Relaxed structures from a DFT study of Rh(acac)(CO)2 adsorbed on Rh(111) precovered with 23.5 B per nm²

They can include metastable forms and reference structures, such as a clean host or a free molecule. Learned potentials proposed many of the starting structures, and made any amorphous part.

A slab (B37C7H7O4Rh101), relaxed in rev-vdW-DF2 with the first 50 atoms held:
156
Lattice="13.4753 0 0 -6.7377 11.67 0 0 0 25" pbc="T T F"
Rh 0 1.556 6
Rh 2.695 1.556 6
Rh 5.39 1.556 6
Rh 8.085 1.556 6
Rh 10.78 1.556 6
Rh -1.347 3.89 6
Rh 1.348 3.89 6
Rh 4.043 3.89 6
Rh 6.738 3.89 6
Rh 9.433 3.89 6
Rh -2.695 6.224 6
Rh 0 6.224 6
Rh 2.695 6.224 6
Rh 5.39 6.224 6
Rh 8.085 6.224 6
Rh -4.043 8.558 6
Rh -1.347 8.558 6
Rh 1.348 8.558 6
Rh 4.043 8.558 6
Rh 6.738 8.558 6
Rh -5.39 10.892 6
Rh -2.695 10.892 6
Rh 0 10.892 6
Rh 2.695 10.892 6
Rh 5.39 10.892 6
Rh 1.348 0.778 8.2
Rh 4.043 0.778 8.2
Rh 6.738 0.778 8.2
Rh 9.433 0.778 8.2
Rh 12.128 0.778 8.2
Rh 0 3.112 8.2
Rh 2.695 3.112 8.2
Rh 5.39 3.112 8.2
Rh 8.085 3.112 8.2
Rh 10.78 3.112 8.2
Rh -1.347 5.446 8.2
Rh 1.348 5.446 8.2
Rh 4.043 5.446 8.2
Rh 6.738 5.446 8.2
Rh 9.433 5.446 8.2
Rh -2.695 7.78 8.2
Rh 0 7.78 8.2
Rh 2.695 7.78 8.2
Rh 5.39 7.78 8.2
Rh 8.085 7.78 8.2
Rh -4.043 10.114 8.2
Rh -1.347 10.114 8.2
Rh 1.348 10.114 8.2
Rh 4.043 10.114 8.2
Rh 6.738 10.114 8.2
Rh 8.088 0.024 10.34
Rh -2.703 4.694 10.336
Rh 0.01 4.688 10.339
Rh 2.685 4.676 10.342
Rh 1.361 7.012 10.349
Rh 2.693 9.331 10.328
Rh 10.792 0.002 10.382
Rh 1.328 2.329 10.358
Rh 4.023 2.349 10.357
Rh 9.451 2.343 10.377
Rh 12.112 2.331 10.374
Rh 6.737 2.358 10.381
Rh 5.394 4.666 10.387
Rh 8.073 4.677 10.43
Rh -1.361 7.009 10.368
Rh 4.052 6.999 10.356
Rh 6.744 6.99 10.384
Rh 9.419 6.989 10.415
Rh -2.677 9.321 10.382
Rh 5.397 9.331 10.379
Rh 8.08 9.332 10.4
Rh -0.003 9.35 10.351
Rh -4.042 11.661 10.383
Rh -1.351 11.668 10.351
Rh 6.734 11.652 10.382
Rh 5.337 1.565 12.529
Rh -1.267 3.857 12.55
Rh 0.047 6.219 12.524
Rh -0.03 1.54 12.621
Rh 8.114 1.608 12.586
Rh 4.027 3.859 12.551
Rh 9.529 3.856 12.587
Rh 2.718 6.232 12.609
Rh 5.35 6.208 12.584
Rh 1.372 8.54 12.581
Rh 3.997 8.516 12.584
Rh -4.057 8.552 12.578
Rh -2.696 10.89 12.636
Rh 2.672 10.879 12.6
Rh -0.04 11.032 12.591
Rh 2.68 1.508 12.713
Rh 10.775 1.554 12.748
Rh 1.352 3.906 12.729
Rh 6.722 8.515 12.702
Rh -1.351 8.598 12.746
Rh -5.425 10.845 12.738
Rh 5.373 10.815 12.742
Rh -2.694 6.254 12.763
Rh 8.128 6.139 12.941
Rh 6.695 3.863 13.198
B -0.006 9.556 13.984
B 10.935 4.15 14.141
B -1.337 5.409 14.094
B 9.166 0.523 14.249
B -0.145 3.022 14.187
B 8.502 4.262 14.214
B 2.881 4.742 14.208
B 1.427 5.608 14.234
B 2.859 9.464 14.249
B 6.373 1.908 14.31
B 8.181 8.096 14.328
B 1.232 10.729 14.319
B 0.244 0.344 14.37
B 1.929 0.279 14.445
B 3.713 0.454 14.364
B 7.44 0.673 14.367
B 1.274 1.853 14.365
B 5.009 4.819 14.397
B 6.88 7.091 14.396
B -2.755 7.976 14.358
B 5.303 7.995 14.446
B 4.603 9.45 14.399
B -3.818 10.564 14.442
B 3.904 11.004 14.418
B 12.083 0.412 14.465
B 2.37 3.069 14.456
B -1.371 7.112 14.452
B 0.22 7.897 14.46
B 4.588 1.865 14.596
B 3.953 3.529 14.8
B 6.787 5.396 14.85
B 0.007 6.24 14.778
B 5.418 6.404 14.822
B -3.986 8.952 14.812
B 1.355 9.078 14.827
B 10.601 1 14.958
B 5.625 3.185 15.203
C 11.363 3.295 15.359
O -0.787 3.067 15.469
O 8.635 4.035 15.582
C 7.424 4.689 16.18
Rh 9.97 2.502 16.403
C 6.41 3.606 16.6
H 8.621 6.333 16.903
H 5.126 1.179 17.229
H 5.649 4.097 17.234
C 6.885 2.387 17.326
C 7.903 5.596 17.293
O 8.057 1.967 17.37
C 11.12 1.632 17.508
H 7.049 6.145 17.716
C 5.82 1.567 17.997
H 8.384 5.019 18.101
O 11.865 1.083 18.194
H 6.268 0.725 18.536
H 5.221 2.186 18.682

A slab (B37C7H7O4Rh101), relaxed in rev-vdW-DF2 with the first 50 atoms held:
156
Lattice="13.4753 0 0 -6.7377 11.67 0 0 0 25" pbc="T T F"
Rh 0 1.556 6
Rh 2.695 1.556 6
Rh 5.39 1.556 6
Rh 8.085 1.556 6
Rh 10.78 1.556 6
Rh -1.347 3.89 6
Rh 1.348 3.89 6
Rh 4.043 3.89 6
Rh 6.738 3.89 6
Rh 9.433 3.89 6
Rh -2.695 6.224 6
Rh 0 6.224 6
Rh 2.695 6.224 6
Rh 5.39 6.224 6
Rh 8.085 6.224 6
Rh -4.043 8.558 6
Rh -1.347 8.558 6
Rh 1.348 8.558 6
Rh 4.043 8.558 6
Rh 6.738 8.558 6
Rh -5.39 10.892 6
Rh -2.695 10.892 6
Rh 0 10.892 6
Rh 2.695 10.892 6
Rh 5.39 10.892 6
Rh 1.348 0.778 8.2
Rh 4.043 0.778 8.2
Rh 6.738 0.778 8.2
Rh 9.433 0.778 8.2
Rh 12.128 0.778 8.2
Rh 0 3.112 8.2
Rh 2.695 3.112 8.2
Rh 5.39 3.112 8.2
Rh 8.085 3.112 8.2
Rh 10.78 3.112 8.2
Rh -1.347 5.446 8.2
Rh 1.348 5.446 8.2
Rh 4.043 5.446 8.2
Rh 6.738 5.446 8.2
Rh 9.433 5.446 8.2
Rh -2.695 7.78 8.2
Rh 0 7.78 8.2
Rh 2.695 7.78 8.2
Rh 5.39 7.78 8.2
Rh 8.085 7.78 8.2
Rh -4.043 10.114 8.2
Rh -1.347 10.114 8.2
Rh 1.348 10.114 8.2
Rh 4.043 10.114 8.2
Rh 6.738 10.114 8.2
Rh 8.089 0.011 10.344
Rh 1.338 2.306 10.328
Rh 4.011 2.331 10.309
Rh 2.675 4.672 10.347
Rh 8.074 4.693 10.343
Rh 6.715 7.021 10.343
Rh 6.731 11.635 10.348
Rh 10.787 0.01 10.381
Rh 6.738 2.344 10.351
Rh 9.421 2.34 10.401
Rh 12.107 2.348 10.38
Rh -2.702 4.678 10.404
Rh -0.008 4.67 10.411
Rh 5.397 4.676 10.357
Rh -4.037 7.008 10.388
Rh -1.36 6.99 10.415
Rh 1.34 6.995 10.397
Rh 4.05 7.005 10.402
Rh -5.377 9.348 10.365
Rh -2.663 9.329 10.425
Rh 0.007 9.341 10.358
Rh 2.705 9.331 10.35
Rh 5.392 9.333 10.375
Rh -4.031 11.629 10.368
Rh -1.361 11.665 10.366
Rh -0.017 1.518 12.47
Rh 2.686 1.506 12.508
Rh 5.306 1.678 12.516
Rh 4.001 3.923 12.479
Rh 8.092 6.238 12.498
Rh 9.385 3.899 12.598
Rh 1.464 8.545 12.577
Rh 6.797 8.557 12.584
Rh 2.716 10.932 12.643
Rh 0.014 11.026 12.602
Rh 10.758 1.632 12.72
Rh 8.081 1.67 12.721
Rh 1.371 3.774 12.742
Rh 6.743 3.936 12.678
Rh 0.114 6.176 12.686
Rh 2.753 6.212 12.719
Rh -3.961 8.543 12.664
Rh -1.267 8.534 12.746
Rh 4.088 8.544 12.668
Rh -5.383 10.872 12.675
Rh 5.404 10.882 12.731
Rh 5.344 6.196 12.778
Rh -1.374 3.927 12.87
Rh -2.643 10.934 13.007
Rh -2.701 6.18 13.309
B 0.125 9.511 13.934
B 5.599 0.364 14.012
B -0.06 2.935 13.998
B 1.512 5.295 14.064
B 9.036 5.386 14.147
B 9.124 0.578 14.29
B 12.088 0.707 14.288
B 6.353 2.054 14.315
B 10.404 4.189 14.321
B -5.125 9.381 14.272
B 2.945 9.511 14.281
B 1.343 10.717 14.337
B 7.327 0.621 14.418
B 2.784 2.371 14.406
B 4.323 2.934 14.351
B 6.367 5.182 14.447
B -2.577 8.151 14.41
B 5.662 8.398 14.431
B 4.003 11.227 14.432
B 1.778 0.844 14.546
B 4.576 4.735 14.479
B 0.307 7.899 14.47
B -3.358 9.573 14.542
B 4.65 9.644 14.477
B -4.289 10.975 14.52
B 0.104 1.288 14.62
B 6.288 6.885 14.571
B -1.257 7.062 14.573
B 7.535 7.985 14.627
B 5.849 3.604 14.729
B -1.234 5.259 14.665
B 7.784 6.245 14.763
B 1.443 9.081 14.846
B 10.574 1.218 14.93
B 3.198 5.628 14.924
B 0.197 6.323 14.996
B 1.226 2.475 15.096
C 1.36 5.441 15.649
C 10.742 3.809 15.853
O -1.378 4.474 15.893
O 2.604 6.098 16.08
C 10.687 2.289 16.186
Rh 0.545 3.812 16.589
H 9.707 2.159 16.683
H 10.012 5.646 16.774
H 8.899 4.261 16.908
C 9.958 4.56 16.932
C 11.673 1.746 17.172
C 2.123 3.502 17.441
H 5.22 11.321 17.383
O -0.7 2.241 17.475
H 10.271 0.152 17.683
C 11.321 0.435 17.827
H 10.372 4.324 17.927
O 3.134 3.307 17.96
H 11.564 0.486 18.897

A slab (B37Rh100), relaxed in rev-vdW-DF2 with the first 50 atoms held:
137
Lattice="13.4753 0 0 -6.7377 11.67 0 0 0 25" pbc="T T F"
Rh 0 1.556 6
Rh 2.695 1.556 6
Rh 5.39 1.556 6
Rh 8.085 1.556 6
Rh 10.78 1.556 6
Rh -1.347 3.89 6
Rh 1.348 3.89 6
Rh 4.043 3.89 6
Rh 6.738 3.89 6
Rh 9.433 3.89 6
Rh -2.695 6.224 6
Rh 0 6.224 6
Rh 2.695 6.224 6
Rh 5.39 6.224 6
Rh 8.085 6.224 6
Rh -4.043 8.558 6
Rh -1.347 8.558 6
Rh 1.348 8.558 6
Rh 4.043 8.558 6
Rh 6.738 8.558 6
Rh -5.39 10.892 6
Rh -2.695 10.892 6
Rh 0 10.892 6
Rh 2.695 10.892 6
Rh 5.39 10.892 6
Rh 1.348 0.778 8.2
Rh 4.043 0.778 8.2
Rh 6.738 0.778 8.2
Rh 9.433 0.778 8.2
Rh 12.128 0.778 8.2
Rh 0 3.112 8.2
Rh 2.695 3.112 8.2
Rh 5.39 3.112 8.2
Rh 8.085 3.112 8.2
Rh 10.78 3.112 8.2
Rh -1.347 5.446 8.2
Rh 1.348 5.446 8.2
Rh 4.043 5.446 8.2
Rh 6.738 5.446 8.2
Rh 9.433 5.446 8.2
Rh -2.695 7.78 8.2
Rh 0 7.78 8.2
Rh 2.695 7.78 8.2
Rh 5.39 7.78 8.2
Rh 8.085 7.78 8.2
Rh -4.043 10.114 8.2
Rh -1.347 10.114 8.2
Rh 1.348 10.114 8.2
Rh 4.043 10.114 8.2
Rh 6.738 10.114 8.2
Rh 5.382 0.004 10.342
Rh 4.03 2.352 10.345
Rh 0.005 9.342 10.331
Rh 2.692 0.001 10.395
Rh 8.093 0.007 10.371
Rh 10.783 0.002 10.406
Rh -1.352 2.34 10.364
Rh 1.342 2.331 10.369
Rh 9.429 2.332 10.364
Rh 6.734 2.351 10.371
Rh -2.697 4.676 10.358
Rh -0.001 4.663 10.398
Rh 2.685 4.666 10.361
Rh 5.383 4.671 10.378
Rh 8.07 4.668 10.392
Rh -4.037 7.007 10.378
Rh -1.355 7.004 10.36
Rh 1.343 7.003 10.368
Rh 4.05 6.991 10.379
Rh 6.736 6.994 10.375
Rh -2.659 9.334 10.361
Rh 2.698 9.34 10.358
Rh 5.394 9.331 10.37
Rh 8.074 9.333 10.367
Rh 6.731 11.632 10.351
Rh -0.019 1.49 12.491
Rh 5.374 1.558 12.5
Rh 9.435 3.834 12.534
Rh -4.027 8.596 12.518
Rh -0.043 10.985 12.544
Rh 8.077 1.612 12.636
Rh 4.031 3.909 12.556
Rh 0.017 6.204 12.559
Rh 2.708 6.251 12.619
Rh 3.993 8.519 12.574
Rh 1.379 8.569 12.581
Rh 10.77 1.565 12.656
Rh 5.361 6.226 12.705
Rh 8.148 6.249 12.657
Rh -2.697 6.287 12.73
Rh 6.731 8.549 12.693
Rh -1.356 8.606 12.721
Rh 5.405 10.831 12.73
Rh -5.4 10.879 12.673
Rh -2.726 10.91 12.659
Rh 2.671 1.565 12.789
Rh -1.407 3.88 12.803
Rh 2.676 10.949 12.827
Rh 1.302 3.854 12.851
Rh 6.78 3.925 12.851
B -0.178 2.887 14.014
B -0.003 9.514 13.988
B 10.478 4.637 14.169
B 2.736 4.811 14.179
B 1.302 5.678 14.212
B 1.596 0.505 14.341
B 3.798 0.497 14.349
B 11.875 0.603 14.345
B 6.895 0.669 14.267
B 5.515 3.013 14.327
B 8.801 4.781 14.303
B 8.252 8.332 14.269
B 2.935 9.383 14.289
B 4.038 2.192 14.425
B -1.493 5.351 14.359
B -1.452 7.145 14.444
B 7.181 7.141 14.411
B 0.213 7.846 14.44
B 5.477 7.779 14.41
B -2.685 8.214 14.417
B 4.74 9.215 14.41
B 1.087 10.751 14.373
B 8.575 0.648 14.492
B 10.189 0.673 14.52
B 5.521 4.719 14.499
B 4.175 10.758 14.453
B -4.05 10.857 14.527
B 7.301 5.377 14.55
B -0.089 1.222 14.667
B 5.415 1.293 14.699
B 2.551 3.114 14.722
B -3.919 9.214 14.741
B 1.214 2.204 14.791
B 4.035 3.888 14.772
B -0.116 6.234 14.841
B 1.375 9.054 14.812
B 5.896 6.259 14.919
